Relaxed surfaces of PdFe2Rh3 (P4/mmm)

Miller indices refer to the conventional cell with roughly a = 2.7 Å, c = 11.2 Å. A slab's termination, or an adsorbate's site, needn't be the most stable one. Unless it was free, the lattice is the bulk crystal's, which may come from another functional.

A (103) slab (20 Fe, 10 Pd and 30 Rh atoms), relaxed in r2SCAN:
60
Lattice="5.47 0 0 0 13.6179 0 0 0 23.1845" pbc="T T F"
Fe 1.368 0.736 7.193
Fe 4.103 0.736 7.193
Fe 1.368 9.665 7.172
Fe 4.103 9.665 7.172
Pd 0 12.055 7.168
Pd 2.735 12.055 7.168
Rh 0 2.893 7.31
Rh 2.735 2.893 7.31
Rh 0 7.54 7.342
Rh 2.735 7.54 7.342
Rh 1.368 5.195 7.354
Rh 4.103 5.195 7.354
Rh 0 1.151 9.328
Rh 2.735 1.151 9.328
Pd 0 10.313 9.334
Pd 2.735 10.313 9.334
Fe 1.368 12.62 9.33
Fe 4.103 12.62 9.33
Fe 1.368 8.03 9.397
Fe 4.103 8.03 9.397
Rh 1.368 3.523 9.473
Rh 4.103 3.523 9.473
Rh 0 5.879 9.569
Rh 2.735 5.879 9.569
Fe 1.368 10.963 11.532
Fe 4.103 10.963 11.532
Rh 0 13.133 11.482
Rh 2.735 13.133 11.482
Rh 1.368 1.865 11.592
Rh 4.103 1.865 11.592
Pd 0 8.674 11.592
Pd 2.735 8.674 11.592
Rh 0 4.215 11.703
Rh 2.735 4.215 11.703
Fe 1.368 6.385 11.652
Fe 4.103 6.385 11.652
Rh 0 11.469 13.615
Rh 2.735 11.469 13.615
Rh 1.368 0.208 13.711
Rh 4.103 0.208 13.711
Fe 1.368 9.318 13.787
Fe 4.103 9.318 13.787
Rh 0 2.58 13.856
Rh 2.735 2.58 13.856
Fe 1.368 4.728 13.854
Fe 4.103 4.728 13.854
Pd 0 7.036 13.851
Pd 2.735 7.036 13.851
Rh 0 9.808 15.843
Rh 2.735 9.808 15.843
Rh 1.368 12.154 15.83
Rh 4.103 12.154 15.83
Rh 0 0.838 15.874
Rh 2.735 0.838 15.874
Fe 1.368 2.995 15.991
Fe 4.103 2.995 15.991
Pd 0 5.293 16.017
Pd 2.735 5.293 16.017
Fe 1.368 7.683 16.012
Fe 4.103 7.683 16.012

A (001) slab (4 Fe, 2 Pd and 6 Rh atoms), relaxed in r2SCAN with the first 4 atoms held:
12
Lattice="3.8679 0 0 0 3.8679 0 0 0 23.365" pbc="T T F"
Rh 0 0 10.699
Rh 1.934 1.934 10.699
Rh 1.934 0 12.604
Rh 0 1.934 12.604
Pd 0 0 7.236
Pd 1.934 1.934 7.236
Fe 1.934 0 8.987
Fe 0 1.934 8.987
Rh 0 0 14.536
Rh 1.934 1.934 14.536
Fe 1.934 0 16.145
Fe 0 1.934 16.145

A (102) slab (20 Fe, 10 Pd and 30 Rh atoms), relaxed in r2SCAN with the first 24 atoms held:
60
Lattice="5.47 0 0 2.735 12.1674 0 0 0 26.0914" pbc="T T F"
Fe 4.103 10.74 10.807
Fe 6.838 10.74 10.807
Pd 2.735 8.479 11.2
Pd 5.47 8.479 11.2
Fe 4.103 6.217 11.592
Fe 6.838 6.217 11.592
Rh 2.735 4.097 12.056
Rh 5.47 4.097 12.056
Rh 1.368 1.78 12.421
Rh 4.103 1.78 12.421
Rh 2.735 11.631 12.786
Rh 5.47 11.631 12.786
Fe 4.103 9.511 13.25
Fe 6.838 9.511 13.25
Pd 2.735 7.249 13.643
Pd 5.47 7.249 13.643
Fe 1.368 4.988 14.035
Fe 4.103 4.988 14.035
Rh 2.735 2.867 14.499
Rh 5.47 2.867 14.499
Rh 1.368 0.551 14.864
Rh 4.103 0.551 14.864
Rh 2.735 10.401 15.229
Rh 5.47 10.401 15.229
Rh 2.735 6.463 7.31
Rh 5.47 6.463 7.31
Rh 1.368 4.224 7.63
Rh 4.103 4.224 7.63
Rh 2.735 1.991 8.024
Rh 5.47 1.991 8.024
Fe 4.103 12.016 8.328
Fe 6.838 12.016 8.328
Pd 2.735 9.808 8.731
Pd 5.47 9.808 8.731
Fe 4.103 7.534 9.097
Fe 6.838 7.534 9.097
Rh 2.735 5.375 9.658
Rh 5.47 5.375 9.658
Rh 1.368 3.007 10.028
Rh 4.103 3.007 10.028
Rh 2.735 0.667 10.336
Rh 5.47 0.667 10.336
Fe 4.103 8.279 15.693
Fe 6.838 8.279 15.693
Pd 2.735 6.027 16.099
Pd 5.47 6.027 16.099
Fe 1.368 3.752 16.471
Fe 4.103 3.752 16.471
Rh 2.735 1.603 16.963
Rh 5.47 1.603 16.963
Rh 4.103 11.441 17.278
Rh 6.838 11.441 17.278
Rh 2.735 9.109 17.639
Rh 5.47 9.109 17.639
Fe 4.103 7.039 18.128
Fe 6.838 7.039 18.128
Pd 2.735 4.697 18.523
Pd 5.47 4.697 18.523
Fe 1.368 2.476 18.804
Fe 4.103 2.476 18.804
